Relaxed structures from a DFT study of these cases:
- the reaction O-H* + Hf(NMe2)4 → O-Hf(NMe2)3* + HNMe2 (Hf(NMe2)4 = tetrakis(dimethylamido)hafnium) at a full inhibitor layer of bis(dimethylamino)dimethylsilane (bound by SiMe2(NMe2)2 + H* → SiC4H12N* + C2H7N; 0.7 per nm²) on methylated amorphous SiO2 (a model of SiOCH), with 2.8 Si-CH3 and 1.4 OH per nm²
- the reaction O-[C4H12NSi]* + Hf(NMe2)4 → O-Hf(NMe2)3* + [C4H12NSi]NMe2 (Hf(NMe2)4 = tetrakis(dimethylamido)hafnium) at a full inhibitor layer of bis(dimethylamino)dimethylsilane (bound by SiMe2(NMe2)2 + H* → SiC4H12N* + C2H7N; 0.7 per nm²) on methylated amorphous SiO2 (a model of SiOCH), with 2.8 Si-CH3 and 1.4 OH per nm²
- tetrakis(dimethylamido)hafnium adsorbed on a full inhibitor layer of bis(dimethylamino)dimethylsilane (bound by SiMe2(NMe2)2 + H* → SiC4H12N* + C2H7N; 0.7 per nm²) on methylated amorphous SiO2 (a model of SiOCH), with 2.8 Si-CH3 and 1.4 OH per nm²

They can include metastable forms and reference structures, such as a clean host or a free molecule. Learned potentials proposed many of the starting structures, and made any amorphous part.

A slab (C16H55HfN5O56Si30), relaxed in r2SCAN+rVV10 with the first 34 atoms held:
163
Lattice="12.0481 0 0 -0.1842 12.0409 0 0 0 30" pbc="T T F"
H 6.495 8.504 6
H 1.397 2.37 6.221
H 5.891 4.253 6.189
H 11.44 11.547 6.236
O 0.269 11.591 6.618
O 0.771 2.226 6.933
O 8.161 3.645 7.092
H 10.633 4.226 7.212
Si 6.606 3.958 7.436
Si 6.571 8.685 7.449
Si 0.771 0.764 7.654
O 7.192 10.182 7.744
H 2.94 4.14 7.884
Si 9.444 3.98 8.027
O 5.941 2.668 8.148
O 7.549 7.546 8.092
O 5.076 8.57 8.086
O 2.237 0.405 8.21
O 6.488 5.182 8.481
O 9.145 0.083 8.704
O 11.695 0.874 8.784
O 9.067 5.368 8.81
O 3.884 10.753 8.875
O 9.703 2.679 8.951
Si 7.654 6.183 8.968
Si 7.948 10.878 9.001
Si 3.326 0.06 9.346
Si 10.2 1.178 9.301
Si 4.285 9.267 9.312
O 8.806 9.659 9.647
O 2.968 8.441 9.835
O 6.863 11.426 10.101
O 5.329 9.28 10.562
O 2.308 11.819 10.685
Si 3.014 4.296 9.33
O 3.003 5.891 9.473
O 4.472 1.165 9.662
Si 5.366 2.515 9.669
O 4.385 3.747 9.989
O 1.803 3.586 10.143
O 7.307 6.459 10.518
Si 2.846 7.025 10.582
O 6.538 2.63 10.806
O 10.328 1.089 10.903
Si 9.2 9.48 11.214
O 1.405 6.799 11.295
O 11.729 3.267 11.539
O 10.68 10.02 11.481
O 4.133 7.032 11.583
Si 1.3 3.314 11.661
O 9.016 7.966 11.72
Si 7.093 11.472 11.714
Si 10.47 2.337 11.925
O 9.044 3.16 11.865
Si 4.971 8.399 11.917
Si 7.582 2.417 12.032
Si 7.675 7.086 11.955
Si 1.998 0.292 12.131
O 7.937 0.851 12.056
O 8.171 10.35 12.096
O 1.96 1.926 12.215
O 0.312 11.822 12.335
O 6.408 7.959 12.518
O 1.701 4.576 12.629
O 5.86 11.283 12.741
Si 1.169 6.12 12.758
Si 11.425 10.601 12.791
O 3.986 9.252 12.87
O 8.004 5.962 13.043
O 0.255 9.35 13.311
O 2.732 11.617 13.258
O 10.766 1.823 13.414
O 11.717 6.107 13.377
O 7.073 2.766 13.532
H 9.245 3.889 13.74
O 1.938 7.177 13.743
O 10.378 11.242 13.867
Si 3.352 10.283 13.95
Si 1.131 8.477 14.358
Si 5.955 11.262 14.406
Si 10.316 0.703 14.489
O 9.201 4.281 14.622
Si 8.525 5.77 14.577
H 7.036 9.12 14.682
H 8.261 10.382 14.735
O 8.763 1.007 14.816
H 4.487 4.064 14.845
O 6.215 0.741 14.932
Si 7.375 1.873 14.902
O 9.732 6.813 14.949
O 2.271 9.493 14.876
O 4.52 10.733 14.947
Si 11.318 6.462 14.955
C 7.25 10.128 15.043
H 2.776 4.414 15.072
H 3.97 5.707 15.267
O 0.082 7.833 15.407
C 3.78 4.648 15.459
H 6.309 5.392 15.57
H 11.605 4.124 15.68
H 6.808 7.079 15.671
O 11.208 0.879 15.804
C 7.156 6.047 15.762
C 11.814 5.108 16.101
H 4.725 8.182 16.101
H 7.201 10.118 16.135
H 1.927 0.626 16.296
H 0.832 5.18 16.34
H 4.176 2.254 16.505
C 7.247 2.779 16.488
H 6.332 3.373 16.549
H 8.104 3.418 16.683
H 3.225 7.5 16.747
H 2.568 11.167 16.717
H 2.505 2.735 16.832
H 7.479 5.905 16.795
N 3.895 4.331 16.866
H 11.264 5.192 17.041
C 4.136 8.056 17.023
C 3.553 2.942 17.099
H 9.648 10.312 17.063
C 1.825 11.891 17.059
Si 11.378 0.194 17.3
H 7.188 2.021 17.275
H 3.81 9.058 17.338
N 0.542 11.236 17.257
H 8.791 11.786 17.529
H 1.35 9.334 17.596
H 6.744 8.281 17.735
C 9.7 11.201 17.696
H 2.398 0.313 17.981
H 0.338 2.281 18.118
N 4.865 7.365 18.066
C 0.656 10.038 18.066
H 3.691 2.674 18.153
H 11.741 9.536 18.155
C 11.554 1.651 18.443
H 10.657 2.276 18.434
Hf 4.045 5.572 18.505
C 6.011 8.103 18.536
H 6.761 4.565 18.656
H 9.695 10.876 18.739
H 5.721 9.089 18.931
H 0.401 4.793 19.046
H 1.034 10.243 19.082
H 0.645 7.283 19.215
H 1.84 3.795 19.267
N 2.212 5.866 19.333
H 6.512 7.554 19.336
H 11.746 1.347 19.475
H 2.254 7.95 19.542
C 1.357 4.725 19.584
H 6.607 3.153 19.706
C 6.474 4.245 19.664
C 1.593 7.106 19.746
N 5.114 4.643 19.963
H 7.192 4.692 20.368
H 1.122 4.623 20.655
H 1.366 7.105 20.823
C 4.714 4.244 21.293
H 4.76 3.151 21.422
H 3.692 4.569 21.496
H 5.367 4.684 22.061

A slab (C16H55HfN5O56Si30), relaxed in r2SCAN+rVV10 with the first 34 atoms held:
163
Lattice="12.0481 0 0 -0.1842 12.0409 0 0 0 30" pbc="T T F"
H 6.495 8.504 6
H 1.397 2.37 6.221
H 5.891 4.253 6.189
H 11.44 11.547 6.236
O 0.269 11.591 6.618
O 0.771 2.226 6.933
O 8.161 3.645 7.092
H 10.633 4.226 7.212
Si 6.606 3.958 7.436
Si 6.571 8.685 7.449
Si 0.771 0.764 7.654
O 7.192 10.182 7.744
H 2.94 4.14 7.884
Si 9.444 3.98 8.027
O 5.941 2.668 8.148
O 7.549 7.546 8.092
O 5.076 8.57 8.086
O 2.237 0.405 8.21
O 6.488 5.182 8.481
O 9.145 0.083 8.704
O 11.695 0.874 8.784
O 9.067 5.368 8.81
O 3.884 10.753 8.875
O 9.703 2.679 8.951
Si 7.654 6.183 8.968
Si 7.948 10.878 9.001
Si 3.326 0.06 9.346
Si 10.2 1.178 9.301
Si 4.285 9.267 9.312
O 8.806 9.659 9.647
O 2.968 8.441 9.835
O 6.863 11.426 10.101
O 5.329 9.28 10.562
O 2.308 11.819 10.685
Si 3.016 4.292 9.327
O 3.009 5.886 9.471
O 4.473 1.162 9.661
Si 5.367 2.513 9.669
O 4.383 3.743 9.992
O 1.797 3.577 10.124
O 7.31 6.454 10.521
Si 2.845 7.024 10.575
O 6.534 2.62 10.81
O 10.319 1.081 10.904
Si 9.193 9.478 11.216
O 1.392 6.811 11.265
O 11.715 3.257 11.516
O 10.666 10.034 11.492
Si 1.284 3.309 11.639
O 4.127 7.031 11.584
O 9.015 7.964 11.721
Si 7.088 11.468 11.716
Si 10.459 2.333 11.921
O 9.034 3.156 11.863
Si 4.968 8.397 11.915
Si 7.576 2.41 12.038
Si 7.674 7.082 11.96
Si 1.997 0.296 12.129
O 7.936 0.844 12.07
O 8.159 10.341 12.099
O 1.953 1.931 12.206
O 0.31 11.827 12.339
O 6.404 7.955 12.517
O 1.667 4.584 12.593
Si 1.146 6.131 12.722
O 5.854 11.28 12.743
Si 11.414 10.615 12.8
O 3.986 9.254 12.866
O 7.996 5.966 13.058
O 11.696 6.137 13.337
O 0.237 9.358 13.32
O 2.732 11.622 13.257
O 10.759 1.834 13.415
O 7.071 2.761 13.537
H 9.236 3.89 13.75
O 1.931 7.176 13.709
Si 3.354 10.286 13.946
O 10.384 11.265 13.889
Si 1.131 8.47 14.34
H 3.115 4.403 14.362
Si 5.956 11.256 14.408
Si 10.326 0.728 14.513
H 4.784 3.908 14.623
O 9.18 4.274 14.634
Si 8.526 5.774 14.592
H 7.056 9.116 14.66
H 8.264 10.39 14.767
O 6.23 0.731 14.937
O 8.78 1.042 14.868
Si 7.371 1.883 14.918
H 4.298 5.587 14.927
Si 11.324 6.455 14.932
O 9.741 6.81 14.948
O 2.267 9.49 14.858
O 4.517 10.732 14.949
C 3.978 4.546 15.02
C 7.249 10.119 15.046
O 0.096 7.819 15.399
H 11.607 4.099 15.561
H 6.335 5.412 15.649
H 6.844 7.099 15.715
O 11.253 0.906 15.807
C 7.189 6.067 15.806
H 2.128 2.825 15.853
C 11.842 5.063 16.014
H 4.702 8.061 15.999
H 1.32 11.633 16.007
H 7.174 10.083 16.136
H 3.724 2.111 16.158
H 0.866 5.113 16.229
N 3.646 4.218 16.389
H 3.174 7.259 16.368
C 7.165 2.798 16.492
C 3.031 2.905 16.478
H 6.212 3.334 16.522
H 7.974 3.49 16.708
H 7.544 5.932 16.829
C 4.004 7.827 16.818
H 10.847 10.087 16.86
H 11.322 5.116 16.974
C 1.642 11.657 17.049
H 2.848 0.013 17.069
H 3.584 8.78 17.17
H 9.292 10.835 17.218
H 7.128 2.046 17.284
Si 11.317 0.456 17.398
H 1.682 10.619 17.417
H 2.724 2.678 17.506
C 10.346 10.81 17.51
N 0.933 0.455 17.825
N 4.63 7.07 17.882
H 6.474 8.1 17.857
H 9.391 1.818 18.036
Hf 3.716 5.286 18.124
C 10.406 1.704 18.423
H 10.894 2.68 18.372
H 0.194 6.925 18.416
H 4.957 2.302 18.547
H 1.766 7.73 18.46
H 10.395 10.423 18.532
C 5.672 7.808 18.551
N 1.842 5.671 18.88
C 1.167 6.949 18.933
H 0.074 4.51 19.032
H 5.285 8.733 19.004
C 1.373 0.617 19.195
H 2.37 1.075 19.221
H 6.122 7.203 19.341
H 10.327 1.413 19.472
C 5.1 2.764 19.525
H 1.57 3.673 19.475
N 4.627 4.125 19.518
C 1.056 4.638 19.515
H 0.694 1.27 19.745
H 1.258 11.701 19.735
H 6.172 2.705 19.77
H 0.971 7.262 19.971
H 4.567 2.154 20.271
H 0.862 4.865 20.576
C 4.739 4.751 20.821
H 4.337 5.772 20.8
H 5.785 4.818 21.155
H 4.179 4.199 21.591

A slab (C16H55HfN5O56Si30), relaxed in r2SCAN+rVV10 with the first 34 atoms held:
163
Lattice="12.0481 0 0 -0.1842 12.0409 0 0 0 30" pbc="T T F"
H 6.495 8.504 6
H 1.397 2.37 6.221
H 5.891 4.253 6.189
H 11.44 11.547 6.236
O 0.269 11.591 6.618
O 0.771 2.226 6.933
O 8.161 3.645 7.092
H 10.633 4.226 7.212
Si 6.606 3.958 7.436
Si 6.571 8.685 7.449
Si 0.771 0.764 7.654
O 7.192 10.182 7.744
H 2.94 4.14 7.884
Si 9.444 3.98 8.027
O 5.941 2.668 8.148
O 7.549 7.546 8.092
O 5.076 8.57 8.086
O 2.237 0.405 8.21
O 6.488 5.182 8.481
O 9.145 0.083 8.704
O 11.695 0.874 8.784
O 9.067 5.368 8.81
O 3.884 10.753 8.875
O 9.703 2.679 8.951
Si 7.654 6.183 8.968
Si 7.948 10.878 9.001
Si 3.326 0.06 9.346
Si 10.2 1.178 9.301
Si 4.285 9.267 9.312
O 8.806 9.659 9.647
O 2.968 8.441 9.835
O 6.863 11.426 10.101
O 5.329 9.28 10.562
O 2.308 11.819 10.685
Si 3.012 4.292 9.328
O 2.994 5.885 9.478
O 4.472 1.164 9.662
Si 5.365 2.514 9.669
O 4.382 3.746 9.991
O 1.796 3.569 10.122
O 7.313 6.456 10.52
Si 2.839 7.026 10.579
O 6.533 2.621 10.81
O 10.319 1.08 10.904
Si 9.195 9.481 11.216
O 1.387 6.821 11.276
O 11.715 3.256 11.518
O 10.667 10.041 11.49
Si 1.285 3.309 11.639
O 4.126 7.03 11.582
O 9.022 7.965 11.721
Si 7.087 11.467 11.716
Si 10.46 2.33 11.923
O 9.034 3.153 11.867
Si 4.97 8.394 11.914
Si 7.574 2.408 12.038
Si 7.681 7.082 11.958
Si 2 0.297 12.131
O 7.933 0.843 12.069
O 8.16 10.341 12.099
O 1.956 1.932 12.209
O 0.312 11.83 12.341
O 6.406 7.95 12.516
O 1.669 4.587 12.588
Si 1.141 6.13 12.729
O 5.855 11.274 12.744
Si 11.417 10.616 12.799
O 3.987 9.25 12.864
O 8.015 5.964 13.05
O 11.691 6.131 13.35
O 0.243 9.356 13.309
O 2.736 11.621 13.256
O 10.761 1.83 13.415
O 7.065 2.759 13.537
H 9.24 3.877 13.74
O 1.924 7.169 13.723
Si 3.355 10.283 13.944
O 10.39 11.261 13.894
Si 1.127 8.472 14.34
Si 5.958 11.248 14.409
Si 10.326 0.725 14.514
H 2.946 4.237 14.508
O 9.186 4.259 14.626
Si 8.524 5.756 14.588
H 7.061 9.11 14.649
H 4.614 3.715 14.73
H 8.266 10.387 14.776
O 6.229 0.724 14.937
O 8.778 1.038 14.861
Si 7.369 1.878 14.916
Si 11.323 6.458 14.945
O 2.267 9.489 14.855
O 4.519 10.724 14.949
H 4.175 5.418 14.976
O 9.734 6.79 14.975
C 7.25 10.109 15.046
C 3.838 4.39 15.128
O 0.082 7.834 15.397
H 6.295 5.39 15.54
H 11.521 4.121 15.685
H 6.817 7.068 15.684
O 11.247 0.907 15.811
C 7.147 6.03 15.763
H 4.658 7.983 15.944
C 11.876 5.09 16.039
H 1.126 11.463 16.025
H 1.989 2.743 16.109
H 0.921 5.072 16.106
H 7.17 10.063 16.135
H 3.586 2.015 16.375
H 3.13 7.208 16.37
C 7.171 2.787 16.495
H 6.206 3.3 16.545
N 3.552 4.131 16.522
C 2.919 2.834 16.69
H 7.966 3.497 16.698
H 7.442 5.86 16.799
C 3.975 7.78 16.785
H 10.445 10.22 17.006
H 2.53 11.776 17.046
H 11.502 5.245 17.054
H 3.573 8.748 17.118
C 1.477 11.467 17.058
H 7.169 2.03 17.284
H 9.015 11.2 17.342
Si 11.259 0.544 17.426
H 1.439 10.432 17.434
C 10.058 11.033 17.628
H 2.657 2.652 17.74
N 0.863 0.344 17.847
H 6.463 8.072 17.796
N 4.614 7.049 17.857
H 9.536 2.184 17.994
Hf 3.685 5.29 18.195
H 11.147 2.857 18.258
C 10.534 1.961 18.377
H 0.266 7.084 18.527
C 5.664 7.799 18.501
H 5.018 2.404 18.608
H 1.877 7.812 18.616
H 10.065 10.688 18.665
H 5.283 8.736 18.936
N 1.847 5.746 18.996
C 1.231 7.052 19.062
C 1.332 0.464 19.211
H 2.371 0.819 19.227
H 0.018 4.688 19.185
H 6.116 7.21 19.302
H 10.435 1.753 19.445
C 5.16 2.853 19.593
H 1.475 3.752 19.555
N 4.644 4.2 19.616
C 1.023 4.746 19.635
H 0.728 1.184 19.766
H 6.237 2.822 19.822
H 1.125 11.547 19.756
H 1.03 7.355 20.103
H 4.655 2.212 20.335
H 0.877 4.956 20.708
C 4.739 4.801 20.931
H 4.288 5.801 20.935
H 5.784 4.91 21.261
H 4.213 4.204 21.692

A slab (C8H31NO56Si30), relaxed in r2SCAN+rVV10 with the first 34 atoms held:
126
Lattice="12.0481 0 0 -0.1842 12.0409 0 0 0 27.5" pbc="T T F"
H 6.495 8.504 6
H 1.397 2.37 6.221
H 5.891 4.253 6.189
H 11.44 11.547 6.235
O 0.269 11.591 6.618
O 0.771 2.226 6.933
O 8.161 3.645 7.092
H 10.633 4.226 7.212
Si 6.606 3.958 7.436
Si 6.571 8.685 7.449
Si 0.771 0.764 7.654
O 7.192 10.182 7.743
H 2.94 4.14 7.884
Si 9.444 3.98 8.027
O 5.941 2.668 8.148
O 7.549 7.546 8.092
O 5.076 8.57 8.086
O 2.237 0.405 8.21
O 6.488 5.182 8.481
O 9.145 0.083 8.704
O 11.695 0.874 8.784
O 9.067 5.368 8.81
O 3.884 10.753 8.875
O 9.703 2.679 8.951
Si 7.654 6.183 8.968
Si 7.948 10.878 9
Si 3.326 0.06 9.347
Si 10.2 1.178 9.301
Si 4.285 9.267 9.312
O 8.806 9.659 9.647
O 2.968 8.441 9.835
O 6.863 11.426 10.101
O 5.329 9.28 10.562
O 2.308 11.819 10.685
Si 3.017 4.298 9.33
O 3.013 5.893 9.465
O 4.472 1.164 9.662
Si 5.366 2.514 9.668
O 4.385 3.746 9.99
O 1.804 3.597 10.148
O 7.306 6.461 10.516
Si 2.847 7.022 10.577
O 6.537 2.623 10.804
O 10.321 1.089 10.904
Si 9.197 9.484 11.216
O 1.401 6.789 11.279
O 11.725 3.262 11.53
O 10.669 10.038 11.498
O 4.132 7.03 11.581
Si 1.297 3.314 11.663
O 9.018 7.969 11.719
Si 7.088 11.47 11.715
Si 10.465 2.339 11.924
O 9.036 3.159 11.87
Si 4.968 8.397 11.915
Si 7.576 2.413 12.033
Si 7.676 7.088 11.951
Si 2.002 0.293 12.133
O 7.932 0.847 12.068
O 8.164 10.348 12.099
O 1.965 1.928 12.212
O 0.309 11.839 12.335
O 6.407 7.957 12.516
O 1.679 4.574 12.64
Si 1.148 6.12 12.743
O 5.854 11.275 12.74
Si 11.421 10.623 12.802
O 3.981 9.248 12.864
O 8.008 5.961 13.033
O 11.688 6.127 13.349
O 0.257 9.373 13.318
O 2.727 11.608 13.262
O 10.762 1.839 13.416
O 7.056 2.764 13.529
O 1.919 7.17 13.73
H 9.214 3.883 13.772
O 10.398 11.271 13.901
Si 3.353 10.274 13.953
Si 1.129 8.474 14.348
Si 5.958 11.246 14.405
Si 10.32 0.736 14.512
Si 8.495 5.778 14.579
H 7.104 9.129 14.606
O 9.147 4.279 14.651
O 8.768 1.049 14.844
H 8.277 10.426 14.778
O 6.222 0.723 14.932
Si 7.357 1.878 14.903
Si 11.299 6.473 14.933
O 2.277 9.475 14.876
O 4.526 10.713 14.948
O 9.709 6.807 14.96
C 7.265 10.12 15.032
H 6.231 5.46 15.449
O 0.064 7.841 15.39
H 6.78 7.125 15.635
H 11.46 4.145 15.714
C 7.086 6.08 15.717
O 11.214 0.929 15.824
C 11.832 5.112 16.048
H 0.876 5.075 16.09
H 7.18 10.046 16.119
H 0.745 11.118 16.187
C 7.156 2.796 16.478
H 6.192 3.306 16.503
H 7.944 3.516 16.668
H 7.343 5.892 16.76
H 2.257 11.559 16.975
H 11.47 5.289 17.064
H 9.949 10.479 17.189
C 1.217 11.259 17.159
H 7.151 2.055 17.282
H 8.702 11.712 17.394
Si 11.157 0.679 17.46
H 1.236 10.287 17.671
C 9.691 11.392 17.735
H 9.833 2.706 17.804
N 0.693 0.231 17.914
C 10.678 2.251 18.326
H 11.497 2.972 18.324
H 9.612 11.133 18.794
H 2.306 0.857 19.107
C 1.275 0.496 19.209
H 10.37 2.081 19.36
H 0.707 1.259 19.741
H 1.121 11.637 19.841

A slab (C16H55HfN5O56Si30), relaxed in r2SCAN+rVV10 with the first 34 atoms held:
163
Lattice="12.0481 0 0 -0.1842 12.0409 0 0 0 30" pbc="T T F"
H 6.495 8.504 6
H 1.397 2.37 6.221
H 5.891 4.253 6.189
H 11.44 11.547 6.235
O 0.269 11.591 6.618
O 0.771 2.226 6.933
O 8.161 3.645 7.092
H 10.633 4.226 7.212
Si 6.606 3.958 7.436
Si 6.571 8.685 7.449
Si 0.771 0.764 7.654
O 7.192 10.182 7.744
H 2.94 4.14 7.884
Si 9.444 3.98 8.027
O 5.941 2.668 8.148
O 7.549 7.546 8.092
O 5.076 8.57 8.086
O 2.237 0.405 8.21
O 6.488 5.182 8.481
O 9.145 0.083 8.704
O 11.695 0.874 8.784
O 9.067 5.368 8.81
O 3.884 10.753 8.875
O 9.703 2.679 8.951
Si 7.654 6.183 8.968
Si 7.948 10.878 9.001
Si 3.326 0.06 9.346
Si 10.2 1.178 9.301
Si 4.285 9.267 9.312
O 8.806 9.659 9.647
O 2.968 8.441 9.835
O 6.863 11.426 10.101
O 5.329 9.28 10.562
O 2.308 11.819 10.685
Si 3.035 4.287 9.321
O 3.062 5.884 9.443
O 4.472 1.16 9.661
Si 5.367 2.508 9.659
O 4.394 3.74 9.996
O 1.825 3.556 10.116
Si 2.864 7.012 10.547
O 7.317 6.357 10.55
O 6.553 2.623 10.76
O 10.358 1.101 10.902
O 1.392 6.75 11.188
Si 9.178 9.472 11.211
O 11.762 3.28 11.524
Si 1.33 3.286 11.636
O 4.118 7.042 11.588
O 9.003 7.934 11.604
O 10.652 9.991 11.558
O 9.063 3.206 11.707
Si 7.095 11.504 11.727
Si 10.466 2.392 11.886
Si 4.988 8.39 11.924
O 7.962 0.883 12.032
Si 7.633 2.463 11.952
Si 7.7 7.038 11.964
Si 1.963 0.258 12.125
O 8.141 10.341 12.096
O 1.953 1.892 12.217
O 0.272 11.803 12.329
O 6.427 7.928 12.493
O 1.781 4.556 12.576
Si 1.18 6.077 12.646
O 5.892 11.361 12.811
O 4.06 9.245 12.934
Si 11.375 10.618 12.856
O 8.121 6.088 13.202
O 2.647 11.524 13.246
O 11.728 5.988 13.262
O 10.7 1.907 13.399
O 7.135 2.881 13.431
O 0.17 9.38 13.481
O 1.905 7.178 13.612
H 10.127 8.315 13.809
O 10.347 11.325 13.908
H 8.549 9.067 13.97
Si 3.326 10.243 13.98
H 3.99 6.193 14.416
Si 1.094 8.386 14.371
C 9.246 8.389 14.444
Si 10.257 0.797 14.482
H 5.633 5.527 14.489
Si 5.861 11.46 14.477
Si 8.61 6.679 14.672
O 8.694 1.067 14.798
Si 7.359 2.023 14.815
O 6.111 0.984 14.912
H 4.238 4.514 14.913
Si 11.536 6.056 14.909
O 2.271 9.384 14.897
C 4.66 5.532 14.98
O 4.421 10.881 14.961
H 8.122 10.654 15.123
O 9.956 5.867 15.21
O 0.1 7.549 15.369
H 9.563 8.823 15.392
H 6.872 9.411 15.363
C 7.094 10.478 15.415
H -0.058 3.733 15.497
H 1.444 4.669 15.478
H 1.971 0.113 15.841
O 11.134 1.036 15.797
C 0.389 4.697 15.757
O 7.491 6.495 15.785
H 2.601 1.76 15.946
H 8.34 3.801 16.131
C 7.441 3.186 16.226
H 6.571 3.846 16.213
N 4.79 5.959 16.358
C 2.301 0.884 16.54
H 0.303 10.385 16.543
H 6.979 10.781 16.461
H 2.792 6.628 16.554
H 0.34 4.814 16.843
H 4.376 8.68 16.875
H 10.629 10.323 16.913
H 3.063 4.947 17.048
C 3.512 5.951 17.039
H 3.194 0.506 17.052
H 7.469 2.661 17.182
C 11.585 10.745 17.234
Si 11.728 0.566 17.264
H 9.032 5.874 17.286
N 1.244 1.21 17.48
Hf 6.398 6.433 17.502
H 9.042 8.271 17.478
H 5.104 10.116 17.596
H 4.973 3.602 17.813
C 4.797 9.08 17.797
H 1.94 3.154 17.927
H 10.573 7.49 17.939
H 3.619 6.273 18.081
N 8.807 6.301 18.183
C 9.512 7.595 18.193
H 11.826 10.342 18.22
N 5.912 8.27 18.254
H 9.575 0.797 18.403
C 1.633 2.226 18.43
H 10.473 2.309 18.494
C 10.569 1.223 18.563
H 3.995 9.124 18.552
C 5.274 3.78 18.846
H 2.485 1.892 19.037
N 6.017 5.012 18.971
H 0.812 2.464 19.107
H 10.407 5.252 19.118
H 5.859 2.906 19.182
H 8.812 4.447 19.158
C 9.326 5.405 19.224
H 9.436 8.04 19.185
H 6.937 9.847 19.227
C 6.511 8.852 19.434
H 4.359 3.797 19.462
H 10.881 0.97 19.578
H 7.321 8.228 19.821
H 9.135 5.832 20.208
H 5.778 8.976 20.246
C 6.301 5.273 20.365
H 6.831 6.22 20.496
H 6.92 4.484 20.825
H 5.376 5.337 20.961

A slab (C14H48HfN4O56Si30), relaxed in r2SCAN+rVV10 with the first 34 atoms held:
153
Lattice="12.0481 0 0 -0.1842 12.0409 0 0 0 30" pbc="T T F"
H 6.495 8.504 6
H 1.397 2.37 6.221
H 5.891 4.253 6.189
H 11.44 11.547 6.235
O 0.269 11.591 6.618
O 0.771 2.226 6.933
O 8.161 3.645 7.092
H 10.633 4.226 7.212
Si 6.606 3.958 7.436
Si 6.571 8.685 7.449
Si 0.771 0.764 7.654
O 7.192 10.182 7.744
H 2.94 4.14 7.884
Si 9.444 3.98 8.027
O 5.941 2.668 8.148
O 7.549 7.546 8.092
O 5.076 8.57 8.086
O 2.237 0.405 8.21
O 6.488 5.182 8.481
O 9.145 0.083 8.704
O 11.695 0.874 8.784
O 9.067 5.368 8.81
O 3.884 10.753 8.875
O 9.703 2.679 8.951
Si 7.654 6.183 8.968
Si 7.948 10.878 9.001
Si 3.326 0.06 9.346
Si 10.2 1.178 9.301
Si 4.285 9.267 9.312
O 8.806 9.659 9.647
O 2.968 8.441 9.835
O 6.863 11.426 10.101
O 5.329 9.28 10.562
O 2.308 11.819 10.685
Si 3.03 4.285 9.321
O 3.054 5.882 9.445
O 4.473 1.16 9.662
Si 5.367 2.51 9.661
O 4.39 3.74 9.995
O 1.82 3.552 10.114
O 7.315 6.366 10.548
Si 2.864 7.012 10.548
O 6.549 2.633 10.766
O 10.352 1.1 10.903
O 1.396 6.754 11.197
Si 9.183 9.475 11.21
O 11.76 3.276 11.53
O 10.661 9.984 11.549
Si 1.329 3.283 11.636
O 4.122 7.038 11.584
O 9.003 7.94 11.614
O 9.06 3.202 11.717
Si 7.095 11.501 11.727
Si 10.464 2.387 11.893
Si 4.985 8.39 11.921
O 7.942 0.887 12.039
Si 7.625 2.469 11.963
Si 7.697 7.046 11.961
Si 1.961 0.256 12.125
O 8.154 10.351 12.096
O 1.952 1.89 12.218
O 0.272 11.798 12.329
O 6.423 7.932 12.497
O 1.788 4.55 12.574
Si 1.186 6.07 12.651
O 5.891 11.331 12.806
O 4.046 9.24 12.926
Si 11.378 10.61 12.852
O 8.118 6.089 13.192
O 11.735 5.979 13.261
O 2.642 11.525 13.25
O 10.704 1.897 13.404
O 7.132 2.891 13.444
O 0.171 9.368 13.475
O 1.917 7.162 13.626
H 10.143 8.379 13.896
O 10.341 11.314 13.897
H 8.533 9.077 13.995
Si 3.316 10.238 13.975
Si 1.091 8.372 14.372
Si 10.249 0.783 14.479
C 9.226 8.403 14.481
Si 5.853 11.445 14.47
H 5.184 4.968 14.746
Si 8.627 6.68 14.652
O 8.684 1.06 14.783
Si 7.345 2.01 14.817
H 3.525 5.568 14.825
O 6.094 0.973 14.882
Si 11.528 6.043 14.909
O 2.266 9.376 14.893
O 4.414 10.867 14.956
O 9.946 5.856 15.183
H 8.108 10.669 15.188
H 3.912 3.945 15.433
C 4.281 4.98 15.361
O 0.096 7.535 15.365
H 6.869 9.413 15.396
C 7.072 10.484 15.444
H 11.968 3.718 15.484
H 1.423 4.652 15.541
H 9.47 8.803 15.466
O 7.458 6.515 15.734
O 11.115 1.003 15.805
C 0.357 4.679 15.771
H 2.025 0.325 16.011
H 2.332 2.049 16.233
H 8.143 3.876 16.19
C 7.385 3.095 16.288
H 6.413 3.567 16.448
H 0.534 10.425 16.456
H 6.916 10.793 16.483
H 10.843 10.155 16.553
N 4.557 5.542 16.67
C 2.183 1.098 16.765
H 4.163 8.489 16.781
H 0.251 4.789 16.853
H 2.594 6.234 17.069
C 11.69 10.628 17.054
H 7.618 2.506 17.178
Si 11.63 0.417 17.264
H 3.114 0.857 17.293
Hf 6.274 6.388 17.293
H 4.877 9.975 17.4
C 3.386 5.614 17.518
N 1.06 1.166 17.683
H 2.962 4.618 17.707
C 4.617 8.942 17.666
H 11.834 10.137 18.019
N 5.775 8.188 18.107
H 9.387 0.318 18.226
H 1.299 3.187 18.273
H 8.963 6.334 18.314
H 3.844 8.992 18.45
C 10.317 0.814 18.518
H 3.637 6.059 18.488
H 10.116 1.887 18.563
C 1.224 2.177 18.701
H 9.166 4.643 18.779
N 7.165 5.342 18.783
C 8.582 5.555 18.985
H 6.779 9.831 18.985
C 6.418 8.821 19.236
H 2.142 1.999 19.277
H 0.387 2.168 19.398
H 5.58 4.132 19.419
H 10.573 0.47 19.522
H 7.164 3.343 19.469
C 6.639 4.298 19.628
H 7.275 8.234 19.577
H 8.809 5.867 20.015
H 5.73 8.929 20.089
H 6.738 4.549 20.695
